Relaxed surfaces of Zr5Zn4 (Im-3m)

Miller indices refer to the conventional cell with roughly a = 13.4 Å. A slab's termination, or an adsorbate's site, needn't be the most stable one. Unless it was free, the lattice is the bulk crystal's, which may come from another functional.

A (110) slab (56 Zn and 70 Zr atoms), relaxed in r2SCAN with the first 63 atoms held:
126
Lattice="11.5809 0 0 -3.8603 10.9186 0 0 0 31.619" pbc="T T F"
Zr 6.743 1.34 12.335
Zr 0.978 1.383 12.261
Zn 3.86 1.406 12.323
Zn 9.651 1.365 12.299
Zn 0.039 4.108 12.323
Zn 5.826 4.069 12.256
Zr 8.704 4.115 12.335
Zr -0.984 6.804 12.335
Zn 1.895 6.849 12.256
Zn 7.682 6.81 12.323
Zn 3.86 9.513 12.323
Zr 6.743 9.535 12.261
Zn -1.93 9.554 12.299
Zr 0.978 9.578 12.335
Zr 2.924 4.136 12.371
Zr 4.796 6.783 12.371
Zr 0 0 14.663
Zn 5.79 0 14.663
Zr 8.641 0.004 14.663
Zn 1.895 2.679 14.663
Zr 4.796 2.812 14.663
Zn 7.682 2.757 14.663
Zr 10.597 2.77 14.663
Zn -1.93 5.459 14.663
Zr 1.053 5.459 14.663
Zr 6.668 5.459 14.663
Zr -2.877 8.148 14.663
Zr 2.924 8.106 14.663
Zn 0.039 8.162 14.663
Zn 5.826 8.239 14.663
Zr -0.92 10.915 14.663
Zr 6.743 1.34 16.992
Zn 3.86 1.406 17.003
Zn 9.651 1.365 17.027
Zn 0.039 4.108 17.003
Zr 2.924 4.136 16.956
Zr 8.704 4.115 16.992
Zr -0.984 6.804 16.992
Zr 4.796 6.783 16.956
Zn 7.682 6.81 17.003
Zn 3.86 9.513 17.003
Zn -1.93 9.554 17.027
Zr 0.978 9.578 16.992
Zr 0.978 1.383 17.066
Zn 5.826 4.069 17.071
Zn 1.895 6.849 17.071
Zr 6.743 9.535 17.066
Zn 3.86 5.459 19.344
Zn 0 0 19.439
Zr 2.882 0.043 19.388
Zn 5.79 0 19.391
Zr -0.92 2.732 19.388
Zn 1.93 2.73 19.391
Zr 4.781 2.728 19.395
Zr 7.721 2.73 19.391
Zr 0.978 5.417 19.395
Zn -1.93 5.459 19.391
Zr 6.743 5.502 19.395
Zr 0 8.189 19.391
Zr 2.94 8.191 19.395
Zn 5.79 8.189 19.391
Zr 8.641 8.187 19.388
Zr 4.838 10.876 19.388
Zr 6.661 1.198 7.543
Zr 8.811 4.24 7.543
Zr -1.09 6.679 7.543
Zr 1.06 9.72 7.543
Zn 3.783 1.449 7.55
Zn 9.63 1.38 7.631
Zn 0.105 4.049 7.55
Zn 5.843 4.058 7.612
Zr 2.96 4.186 7.619
Zr 4.761 6.733 7.619
Zn 1.878 6.861 7.612
Zn 7.615 6.869 7.55
Zn -1.909 9.539 7.631
Zn 3.938 9.469 7.55
Zr 0.949 1.343 7.688
Zr 6.771 9.576 7.688
Zr 7.723 2.728 9.638
Zr -0.002 8.191 9.638
Zr 4.801 2.718 9.939
Zn 1.961 2.773 9.942
Zr 0.962 5.432 9.939
Zr 6.759 5.486 9.939
Zn 5.76 8.146 9.942
Zr 2.92 8.201 9.939
Zn 0 0 9.975
Zr 2.909 0.032 9.952
Zn 5.79 0 9.97
Zr -0.94 2.753 9.952
Zn -1.93 5.459 9.97
Zn 3.86 5.459 10.013
Zr 8.66 8.166 9.952
Zr 4.812 10.887 9.952
Zn 3.855 1.395 21.741
Zn 9.642 1.371 21.697
Zn 0.03 4.1 21.741
Zn 5.831 4.066 21.652
Zn 7.69 6.819 21.741
Zn 1.89 6.853 21.652
Zn -1.921 9.547 21.697
Zn 3.865 9.523 21.741
Zr 0.966 1.366 21.801
Zr 6.763 1.353 21.795
Zr 2.92 4.129 21.761
Zr 8.699 4.091 21.795
Zr -0.978 6.828 21.795
Zr 4.801 6.789 21.761
Zr 0.957 9.565 21.795
Zr 6.755 9.552 21.801
Zr 2.864 0.053 23.992
Zr -0.905 2.717 23.992
Zr 4.958 2.73 24.017
Zr 6.799 5.334 24.017
Zr 0.921 5.584 24.017
Zr 2.763 8.188 24.017
Zr 8.625 8.201 23.992
Zr 4.857 10.866 23.992
Zn 2.059 2.912 24.126
Zn 5.661 8.006 24.126
Zn 5.79 0 24.162
Zn -1.93 5.459 24.162
Zn 7.883 2.614 24.266
Zn -0.163 8.304 24.266
Zr 3.86 5.459 24.57

A (100) slab (56 Zn and 70 Zr atoms), relaxed in r2SCAN with the first 63 atoms held:
126
Lattice="13.3725 0 0 0 13.3725 0 0 0 26.7514" pbc="T T F"
Zr 1.699 1.699 10.871
Zr 4.987 1.694 10.866
Zr 8.385 1.694 10.866
Zr 11.674 1.699 10.871
Zr 1.694 4.987 10.866
Zr 11.678 4.987 10.866
Zr 5.065 5.065 10.944
Zr 8.307 5.065 10.944
Zr 5.065 8.307 10.944
Zr 8.307 8.307 10.944
Zr 1.694 8.385 10.866
Zr 11.678 8.385 10.866
Zr 1.699 11.674 10.871
Zr 4.987 11.678 10.866
Zr 8.385 11.678 10.866
Zr 11.674 11.674 10.871
Zr 0 0 12.565
Zn 3.343 0 12.565
Zr 6.686 0 12.565
Zn 10.029 0 12.565
Zn 0 3.343 12.565
Zn 6.686 3.282 12.565
Zn 3.377 3.377 12.565
Zn 9.996 3.377 12.565
Zr 0 6.686 12.565
Zn 3.282 6.686 12.565
Zn 10.091 6.686 12.565
Zn 0 10.029 12.565
Zn 3.377 9.996 12.565
Zn 9.996 9.996 12.565
Zn 6.686 10.091 12.565
Zr 5.065 5.065 14.186
Zr 8.307 5.065 14.186
Zr 5.065 8.307 14.186
Zr 8.307 8.307 14.186
Zr 1.699 1.699 14.259
Zr 4.987 1.694 14.264
Zr 8.385 1.694 14.264
Zr 11.674 1.699 14.259
Zr 1.694 4.987 14.264
Zr 11.678 4.987 14.264
Zr 1.694 8.385 14.264
Zr 11.678 8.385 14.264
Zr 1.699 11.674 14.259
Zr 4.987 11.678 14.264
Zr 8.385 11.678 14.264
Zr 11.674 11.674 14.259
Zn 0 0 15.847
Zn 3.31 0 15.942
Zn 6.686 0 15.908
Zn 10.063 0 15.942
Zn 0 3.31 15.942
Zn 3.343 3.343 15.908
Zn 10.029 3.343 15.908
Zn 6.686 3.377 15.875
Zn 0 6.686 15.908
Zn 3.377 6.686 15.875
Zn 9.996 6.686 15.875
Zn 3.343 10.029 15.908
Zn 6.686 9.996 15.875
Zn 10.029 10.029 15.908
Zn 0 10.063 15.942
Zn 6.686 6.686 15.97
Zr 5.09 1.661 7.642
Zr 8.282 1.661 7.642
Zr 1.661 5.09 7.642
Zr 5.057 5.057 7.63
Zr 8.315 5.057 7.63
Zr 11.711 5.09 7.642
Zr 1.661 8.282 7.642
Zr 5.057 8.315 7.63
Zr 8.315 8.315 7.63
Zr 11.711 8.282 7.642
Zr 5.09 11.711 7.642
Zr 8.282 11.711 7.642
Zr 1.678 1.678 7.686
Zr 11.694 1.678 7.686
Zr 1.678 11.694 7.686
Zr 11.694 11.694 7.686
Zn 3.376 0 9.141
Zn 9.997 0 9.141
Zn 0 3.376 9.141
Zn 3.394 3.394 9.131
Zn 9.978 3.394 9.131
Zn 0 9.997 9.141
Zn 3.394 9.978 9.131
Zn 9.978 9.978 9.131
Zn 6.686 3.396 9.211
Zn 3.396 6.686 9.211
Zn 6.686 6.686 9.233
Zn 9.977 6.686 9.211
Zn 6.686 9.977 9.211
Zn 0 0 9.271
Zn 6.686 0 9.306
Zn 0 6.686 9.306
Zr 1.649 1.649 17.65
Zr 11.724 1.649 17.65
Zr 5.037 1.688 17.616
Zr 8.335 1.688 17.616
Zr 1.688 5.037 17.616
Zr 5.039 5.039 17.6
Zr 8.333 5.039 17.6
Zr 11.684 5.037 17.616
Zr 1.688 8.335 17.616
Zr 5.039 8.333 17.6
Zr 8.333 8.333 17.6
Zr 11.684 8.335 17.616
Zr 1.649 11.724 17.65
Zr 5.037 11.684 17.616
Zr 8.335 11.684 17.616
Zr 11.724 11.724 17.65
Zn 3.522 0 19.196
Zn 9.851 0 19.196
Zn 3.38 3.38 19.242
Zn 6.686 3.368 19.22
Zn 9.993 3.38 19.242
Zn 0 3.522 19.196
Zn 3.368 6.686 19.22
Zn 10.005 6.686 19.22
Zn 0 9.851 19.196
Zn 3.38 9.993 19.242
Zn 6.686 10.005 19.22
Zn 9.993 9.993 19.242
Zr 6.686 0 19.534
Zr 0 6.686 19.534
Zr 6.686 6.686 19.522

A (211) slab (56 Zn and 70 Zr atoms), relaxed in r2SCAN with the first 63 atoms held:
126
Lattice="11.5809 0 0 0 18.9115 0 0 0 24.6377" pbc="T T F"
Zn 9.686 2.407 10.246
Zn 3.86 7.116 10.23
Zn 3.86 11.796 10.23
Zn 9.686 16.504 10.246
Zr 0.984 2.329 10.291
Zn 3.899 2.34 10.285
Zr 6.785 2.292 10.312
Zr 0.978 7.127 10.295
Zr 6.743 7.053 10.252
Zn 9.651 7.092 10.271
Zr 0.978 11.784 10.295
Zn 9.651 11.82 10.271
Zr 6.743 11.858 10.252
Zr 0.984 16.583 10.291
Zn 3.899 16.571 10.285
Zr 6.785 16.619 10.312
Zn 1.93 0 11.636
Zr 4.913 0 11.636
Zr 10.528 0 11.636
Zn 1.93 4.728 11.636
Zr 4.838 4.731 11.593
Zn 7.721 4.68 11.636
Zn 1.93 9.456 11.636
Zr 4.781 9.456 11.64
Zr 7.721 9.456 11.636
Zr 10.66 9.456 11.632
Zn 1.93 14.184 11.636
Zr 4.838 14.18 11.593
Zn 7.721 14.231 11.636
Zr 10.603 4.731 11.678
Zr 10.603 14.18 11.678
Zr 2.877 2.329 12.98
Zr 8.656 2.292 12.959
Zn 11.542 2.34 12.987
Zn 5.755 2.407 13.026
Zn 0 7.116 13.042
Zr 2.882 7.127 12.976
Zn 5.79 7.092 13.001
Zr 8.699 7.053 13.019
Zn 0 11.796 13.042
Zr 2.882 11.784 12.976
Zn 5.79 11.82 13.001
Zr 8.699 11.858 13.019
Zn 5.755 16.504 13.026
Zr 2.877 16.583 12.98
Zr 8.656 16.619 12.959
Zn 11.542 16.571 12.987
Zr 0.984 0 14.325
Zn 3.899 0 14.338
Zr 6.785 0 14.283
Zn 9.615 9.456 14.315
Zn 9.686 0 14.416
Zr 0.92 4.724 14.363
Zr 3.86 4.728 14.365
Zr 6.8 4.731 14.367
Zn 9.651 4.728 14.365
Zr 0.936 9.456 14.448
Zn 3.822 9.456 14.393
Zr 6.737 9.456 14.406
Zr 0.92 14.187 14.363
Zr 3.86 14.184 14.365
Zr 6.8 14.18 14.367
Zn 9.651 14.184 14.365
Zn 7.689 7.1 7.635
Zn 7.689 11.811 7.635
Zr 10.552 2.156 7.679
Zr 4.823 2.337 7.747
Zn 7.663 2.31 7.671
Zn 1.882 2.36 7.651
Zn 1.911 7.056 7.658
Zr 4.845 7.065 7.728
Zr 10.592 7.225 7.685
Zr 10.592 11.686 7.685
Zr 4.845 11.847 7.728
Zn 1.911 11.856 7.658
Zn 1.882 16.551 7.651
Zr 4.823 16.574 7.747
Zn 7.663 16.601 7.671
Zr 10.552 16.756 7.679
Zr 0.095 4.712 8.415
Zr 0.095 14.199 8.415
Zn 5.952 0 8.67
Zn 5.873 4.678 8.719
Zn 0.241 9.456 8.738
Zn 5.873 14.234 8.719
Zn 0.219 0 8.848
Zn 5.954 9.456 8.758
Zr 8.841 9.456 8.802
Zr 3.002 0 8.903
Zr 8.784 0 8.936
Zr 8.688 4.718 8.857
Zr 3.002 9.456 8.856
Zr 8.688 14.193 8.857
Zr 2.976 4.708 8.953
Zr 2.976 14.204 8.953
Zr 4.789 2.293 15.745
Zr 10.556 2.396 15.692
Zr 10.62 7.108 15.743
Zr 10.62 11.804 15.743
Zr 10.556 16.516 15.692
Zr 4.789 16.619 15.745
Zn 1.84 2.341 15.847
Zn 1.924 7.048 15.772
Zr 4.813 7.158 15.779
Zr 4.813 11.754 15.779
Zn 1.924 11.863 15.772
Zn 1.84 16.57 15.847
Zn 7.611 2.31 15.928
Zn 7.673 7.087 15.937
Zn 7.673 11.825 15.937
Zn 7.611 16.602 15.928
Zr 2.996 0 16.941
Zn 5.934 0 16.918
Zr 8.856 0 16.92
Zn 5.75 4.7 16.908
Zr 8.633 4.701 16.919
Zr 2.796 9.456 16.882
Zr 8.656 9.456 16.854
Zn 5.75 14.212 16.908
Zr 8.633 14.21 16.919
Zr 2.775 4.702 16.993
Zn 11.501 4.705 17.01
Zr 2.775 14.21 16.993
Zn 11.501 14.206 17.01
Zn 5.778 9.456 17.075
Zr 0.27 0 17.27

A (110) slab (56 Zn and 70 Zr atoms), relaxed in r2SCAN with the first 63 atoms held:
126
Lattice="11.5809 0 0 -3.8603 10.9186 0 0 0 31.6386" pbc="T T F"
Zr 0 0 12.275
Zn 5.79 0 12.275
Zr 8.641 0.004 12.275
Zn 1.895 2.679 12.275
Zr 4.796 2.812 12.275
Zn 7.682 2.757 12.275
Zr 10.597 2.77 12.275
Zn -1.93 5.459 12.275
Zr 1.053 5.459 12.275
Zr 6.668 5.459 12.275
Zr -2.877 8.148 12.275
Zr 2.924 8.106 12.275
Zn 0.039 8.162 12.275
Zn 5.826 8.239 12.275
Zr -0.92 10.915 12.275
Zr 6.743 1.34 14.604
Zn 3.86 1.406 14.616
Zn 9.651 1.365 14.639
Zn 0.039 4.108 14.616
Zr 2.924 4.136 14.568
Zr 8.704 4.115 14.604
Zr -0.984 6.804 14.604
Zr 4.796 6.783 14.568
Zn 7.682 6.81 14.616
Zn 3.86 9.513 14.616
Zn -1.93 9.554 14.639
Zr 0.978 9.578 14.604
Zr 0.978 1.383 14.678
Zn 5.826 4.069 14.683
Zn 1.895 6.849 14.683
Zr 6.743 9.535 14.678
Zr 2.882 0.043 17
Zn 5.79 0 17.003
Zr -0.92 2.732 17
Zn 1.93 2.73 17.003
Zr 4.781 2.728 17.007
Zr 7.721 2.73 17.003
Zr 0.978 5.417 17.007
Zn -1.93 5.459 17.003
Zn 3.86 5.459 16.956
Zr 6.743 5.502 17.007
Zr 0 8.189 17.003
Zr 2.94 8.191 17.007
Zn 5.79 8.189 17.003
Zr 8.641 8.187 17
Zr 4.838 10.876 17
Zn 0 0 17.051
Zn 9.615 1.39 19.324
Zr 2.882 4.076 19.328
Zr 4.838 6.843 19.328
Zn -1.895 9.529 19.324
Zr 0.936 1.324 19.439
Zr 6.737 1.344 19.402
Zn 3.822 1.351 19.391
Zn 0 4.053 19.391
Zn 5.79 4.094 19.367
Zr 8.699 4.119 19.402
Zr -0.978 6.8 19.402
Zn 1.93 6.824 19.367
Zn 7.721 6.865 19.391
Zr 0.984 9.574 19.402
Zn 3.899 9.567 19.391
Zr 6.785 9.595 19.439
Zr 7.743 2.714 7.285
Zr -0.022 8.205 7.285
Zn 5.79 0 7.499
Zn 1.975 2.793 7.515
Zn -1.93 5.459 7.499
Zn 5.746 8.126 7.515
Zn 0 0 7.595
Zr 2.869 0.085 7.644
Zr -0.876 2.733 7.644
Zr 8.597 8.185 7.644
Zr 4.852 10.833 7.644
Zr 4.766 2.751 7.651
Zr 1.005 5.411 7.651
Zn 3.86 5.459 7.657
Zr 6.715 5.508 7.651
Zr 2.954 8.167 7.651
Zr 6.76 1.342 9.893
Zr 0.991 1.402 9.879
Zn 9.666 1.354 9.944
Zn 5.841 4.059 9.931
Zr 8.709 4.098 9.893
Zr -0.988 6.82 9.893
Zn 1.879 6.86 9.931
Zr 6.729 9.517 9.879
Zn -1.945 9.564 9.944
Zr 0.961 9.577 9.893
Zn 3.883 1.401 9.982
Zn 0.026 4.127 9.982
Zr 2.932 4.147 10.015
Zr 4.788 6.772 10.015
Zn 7.694 6.791 9.982
Zn 3.838 9.518 9.982
Zr 8.774 0.009 21.691
Zr 10.636 2.644 21.691
Zn 1.943 2.748 21.672
Zr 4.817 2.699 21.735
Zn 7.739 2.716 21.724
Zr 0.939 5.441 21.735
Zr 6.782 5.478 21.735
Zn -0.019 8.202 21.724
Zr 2.904 8.22 21.735
Zn 5.778 8.171 21.672
Zr -2.916 8.275 21.691
Zr -1.053 10.909 21.691
Zn 5.79 0 21.786
Zn -1.93 5.459 21.786
Zr 3.86 5.459 22.058
Zr 0.875 1.237 23.887
Zr 6.846 9.681 23.887
Zn 3.787 1.159 24.072
Zn 9.546 1.439 24.06
Zr 6.676 1.478 24.051
Zr 2.714 3.839 24.108
Zn -0.169 3.956 24.072
Zr 8.552 4.132 24.051
Zn 5.656 4.19 24.069
Zn 2.065 6.729 24.069
Zr -0.831 6.787 24.051
Zn 7.89 6.962 24.072
Zr 5.006 7.08 24.108
Zr 1.045 9.44 24.051
Zn -1.826 9.48 24.06
Zn 3.934 9.759 24.072

A (100) slab (56 Zn and 70 Zr atoms), relaxed in r2SCAN with the first 63 atoms held:
126
Lattice="13.3725 0 0 0 13.3725 0 0 0 26.7899" pbc="T T F"
Zn 3.405 0 10.905
Zr 6.686 0 10.905
Zn 9.968 0 10.905
Zn 3.31 3.31 10.905
Zn 6.686 3.343 10.905
Zn 10.063 3.31 10.905
Zn 0 3.405 10.905
Zr 0 6.686 10.905
Zn 3.343 6.686 10.905
Zr 6.686 6.686 10.905
Zn 10.029 6.686 10.905
Zn 0 9.968 10.905
Zn 6.686 10.029 10.905
Zn 3.31 10.063 10.905
Zn 10.063 10.063 10.905
Zr 1.621 1.621 12.526
Zr 11.751 1.621 12.526
Zr 1.621 11.751 12.526
Zr 11.751 11.751 12.526
Zr 4.992 1.699 12.604
Zr 8.38 1.699 12.604
Zr 1.699 4.992 12.604
Zr 4.987 4.987 12.599
Zr 8.385 4.987 12.599
Zr 11.674 4.992 12.604
Zr 1.699 8.38 12.604
Zr 4.987 8.385 12.599
Zr 8.385 8.385 12.599
Zr 11.674 8.38 12.604
Zr 4.992 11.674 12.604
Zr 8.38 11.674 12.604
Zn 3.31 0 14.214
Zn 6.686 0 14.248
Zn 10.063 0 14.214
Zn 0 3.31 14.214
Zn 3.343 3.343 14.248
Zn 10.029 3.343 14.248
Zn 0 6.686 14.248
Zn 6.686 6.686 14.186
Zn 3.343 10.029 14.248
Zn 10.029 10.029 14.248
Zn 0 10.063 14.214
Zn 0 0 14.309
Zn 6.686 3.377 14.281
Zn 3.377 6.686 14.281
Zn 9.996 6.686 14.281
Zn 6.686 9.996 14.281
Zr 1.699 1.699 15.897
Zr 4.987 1.694 15.892
Zr 8.385 1.694 15.892
Zr 11.674 1.699 15.897
Zr 1.694 4.987 15.892
Zr 11.678 4.987 15.892
Zr 1.694 8.385 15.892
Zr 11.678 8.385 15.892
Zr 1.699 11.674 15.897
Zr 4.987 11.678 15.892
Zr 8.385 11.678 15.892
Zr 11.674 11.674 15.897
Zr 5.065 5.065 15.97
Zr 8.307 5.065 15.97
Zr 5.065 8.307 15.97
Zr 8.307 8.307 15.97
Zn 3.174 3.174 7.548
Zn 10.199 3.174 7.548
Zn 6.686 3.263 7.518
Zn 3.263 6.686 7.518
Zn 10.11 6.686 7.518
Zn 6.686 10.11 7.518
Zn 3.174 10.199 7.548
Zn 10.199 10.199 7.548
Zn 0 0 7.577
Zn 3.213 0 7.598
Zn 6.686 0 7.645
Zn 10.16 0 7.598
Zn 0 3.213 7.598
Zn 0 6.686 7.645
Zn 0 10.16 7.598
Zn 6.686 6.686 7.698
Zr 4.97 1.702 9.136
Zr 8.402 1.702 9.136
Zr 1.702 4.97 9.136
Zr 4.95 4.95 9.1
Zr 8.422 4.95 9.1
Zr 11.671 4.97 9.136
Zr 1.702 8.402 9.136
Zr 4.95 8.422 9.1
Zr 8.422 8.422 9.1
Zr 11.671 8.402 9.136
Zr 4.97 11.671 9.136
Zr 8.402 11.671 9.136
Zr 1.597 1.597 9.288
Zr 11.775 1.597 9.288
Zr 1.597 11.775 9.288
Zr 11.775 11.775 9.288
Zn 3.392 3.392 17.541
Zn 9.98 3.392 17.541
Zn 3.392 9.98 17.541
Zn 9.98 9.98 17.541
Zn 3.36 0 17.632
Zn 10.012 0 17.632
Zn 6.686 3.257 17.596
Zn 0 3.36 17.632
Zn 3.257 6.686 17.596
Zn 10.115 6.686 17.596
Zn 0 10.012 17.632
Zn 6.686 10.115 17.596
Zr 0 0 17.854
Zr 6.686 0 17.856
Zr 0 6.686 17.856
Zr 5.108 5.108 19.042
Zr 8.265 5.108 19.042
Zr 5.108 8.265 19.042
Zr 8.265 8.265 19.042
Zr 1.758 1.758 19.21
Zr 4.947 1.762 19.234
Zr 8.425 1.762 19.234
Zr 11.615 1.758 19.21
Zr 1.762 4.947 19.234
Zr 11.61 4.947 19.234
Zr 1.762 8.425 19.234
Zr 11.61 8.425 19.234
Zr 1.758 11.615 19.21
Zr 4.947 11.61 19.234
Zr 8.425 11.61 19.234
Zr 11.615 11.615 19.21

A (211) slab (56 Zn and 70 Zr atoms), relaxed in r2SCAN with the first 47 atoms held:
126
Lattice="11.5809 0 0 0 18.9115 0 0 0 26.004" pbc="T T F"
Zn 5.826 2.407 11.612
Zn 0 7.116 11.596
Zr 2.882 7.053 11.619
Zn 5.79 7.092 11.637
Zn 0 11.796 11.596
Zn 5.79 11.82 11.637
Zr 2.882 11.858 11.619
Zn 5.826 16.504 11.612
Zn 0.039 2.34 11.651
Zr 2.924 2.292 11.678
Zr 8.704 2.329 11.658
Zr 8.699 7.127 11.662
Zr 8.699 11.784 11.662
Zn 0.039 16.571 11.651
Zr 2.924 16.619 11.678
Zr 8.704 16.583 11.658
Zr 1.053 0 13.002
Zr 6.668 0 13.002
Zn 9.651 0 13.002
Zr 0.978 4.731 12.959
Zn 3.86 4.68 13.002
Zr 6.743 4.731 13.045
Zn 9.651 4.728 13.002
Zr 0.92 9.456 13.006
Zr 3.86 9.456 13.002
Zr 6.8 9.456 12.998
Zn 9.651 9.456 13.002
Zr 0.978 14.18 12.959
Zn 3.86 14.231 13.002
Zr 6.743 14.18 13.045
Zn 9.651 14.184 13.002
Zr 4.796 2.292 14.326
Zr 10.597 2.329 14.346
Zr 10.603 7.127 14.343
Zr 10.603 11.784 14.343
Zr 4.796 16.619 14.326
Zr 10.597 16.583 14.346
Zn 7.682 2.34 14.353
Zn 1.895 2.407 14.392
Zn 1.93 7.092 14.367
Zr 4.838 7.053 14.385
Zn 7.721 7.116 14.408
Zn 1.93 11.82 14.367
Zn 7.721 11.796 14.408
Zr 4.838 11.858 14.385
Zn 1.895 16.504 14.392
Zn 7.682 16.571 14.353
Zr 11.278 0.268 7.4
Zr 8.798 14.18 7.542
Zn 5.724 9.484 7.564
Zn 0.04 14.173 7.649
Zr 2.893 14.198 7.737
Zn 5.554 18.855 7.744
Zr 2.845 9.44 7.847
Zr 8.727 9.435 7.847
Zn 5.795 14.19 7.794
Zr 8.524 18.793 7.775
Zr 2.656 18.89 7.836
Zn 3.915 11.812 8.689
Zn 3.928 16.579 8.716
Zn 9.652 2.351 8.818
Zn 9.688 16.495 8.797
Zn 3.717 7.02 8.899
Zn 9.573 7.036 8.944
Zr 6.649 7.238 8.926
Zr 6.763 11.712 8.896
Zr 0.956 11.822 8.933
Zn 9.647 11.882 8.851
Zr 0.955 16.532 8.924
Zr 6.767 16.632 8.924
Zr 6.669 2.165 8.951
Zn 3.835 2.324 8.96
Zr 0.992 2.432 9.023
Zr 0.879 7.108 8.965
Zr 7.959 4.721 9.747
Zn 2.044 4.772 10.1
Zr 7.716 14.167 10.117
Zr 4.909 4.721 10.221
Zr 10.646 9.481 10.242
Zr 10.706 4.697 10.335
Zr 4.811 9.454 10.286
Zn 1.873 14.227 10.302
Zr 4.707 14.193 10.315
Zr 10.596 14.197 10.289
Zr 10.571 18.897 10.287
Zn 7.732 9.448 10.364
Zn 1.925 9.451 10.388
Zn 1.814 18.907 10.382
Zr 4.706 18.873 10.444
Zn 7.655 18.904 10.42
Zr 8.62 0.011 15.739
Zr 2.925 4.719 15.667
Zn 5.811 4.656 15.681
Zr 8.68 4.704 15.694
Zr 8.605 14.206 15.687
Zr 2.852 18.884 15.656
Zn 11.414 0.026 15.789
Zn 5.681 9.436 15.817
Zr 8.629 9.449 15.795
Zr 2.819 9.483 15.813
Zn 11.401 9.452 15.843
Zr 2.89 14.193 15.769
Zn 5.667 0.041 15.915
Zn 5.71 14.234 15.931
Zr 0.038 4.719 15.962
Zr 11.497 14.201 16.254
Zr 6.744 11.818 16.905
Zr 6.758 16.61 16.877
Zn 9.721 2.36 17.039
Zr 6.736 7.077 17.044
Zn 9.664 7.055 17.025
Zr 1.002 11.659 16.951
Zn 3.905 11.851 17.013
Zn 9.689 11.874 16.982
Zn 9.712 16.541 16.988
Zn 3.924 16.578 16.966
Zr 1.039 16.783 16.952
Zr 1.024 2.209 17.071
Zn 3.929 2.239 17.063
Zr 6.795 2.332 17.052
Zn 3.861 7.129 17.13
Zr 0.966 7.23 17.082
Zn 1.849 4.73 18.203
Zr 4.767 4.684 18.182
Zn 7.6 4.714 18.276
Zr 10.365 4.713 18.421
